Relaxed crystal structures

CaAl2Ge2O8 (P-3), relaxed in HSE06:
{"group": "P-3", "cell": {"a": 5.239, "c": 7.527}, "sites": [["Ca", "1a", 0, 0, 0], ["Al", "2d", "1/3", "2/3", 0.2749], ["Ge", "2d", "1/3", "2/3", 0.7259], ["O", "2d", "1/3", "2/3", 0.5005], ["O", "6g", 0.0011, 0.3763, 0.8105]]}

CsGeIO6 (P312), relaxed in HSE06:
{"group": "P312", "cell": {"a": 5.035, "c": 6.898}, "sites": [["Cs", "1a", 0, 0, 0], ["Ge", "1d", "1/3", "2/3", 0.5], ["I", "1f", "2/3", "1/3", 0.5], ["O", "6l", 0.3864, 0.0035, 0.6541]]}

SrZrGe2O7 (C2), relaxed in HSE06:
{"group": "C2", "cell": {"a": 7.194, "b": 8.919, "c": 4.864, "beta": 100.5}, "sites": [["Sr", "2a", 0, 0, 0], ["Zr", "2a", 0, 0.5991, 0], ["Ge", "4c", 0.2156, 0.2755, 0.4243], ["O", "2b", 0, 0.2007, 0.5], ["O", "4c", 0.1215, 0.7805, 0.2675], ["O", "4c", 0.1755, 0.4428, 0.2359], ["O", "4c", 0.2207, 0.6351, 0.7915]]}

SrZrGe2O7 (P21/c), relaxed in HSE06:
{"group": "P2_1/c", "cell": {"a": 7.985, "b": 8.088, "c": 10.469, "beta": 111.29}, "sites": [["Sr", "4e", 0.2888, 0.476, 0.2972], ["Zr", "4e", 0.2587, 0.0115, 0.2452], ["Ge", "4e", 0.0721, 0.2493, 0.4581], ["Ge", "4e", 0.6777, 0.2055, 0.4597], ["O", "4e", 0.1918, 0.2701, 0.6316], ["O", "4e", 1.0061, 0.4316, 0.3629], ["O", "4e", 0.2079, 0.148, 0.3872], ["O", "4e", 0.8725, 0.1352, 0.4292], ["O", "4e", 0.5251, 0.0785, 0.3403], ["O", "4e", 0.7029, 0.2046, 0.6311], ["O", "4e", 0.6349, 0.4111, 0.4032]]}
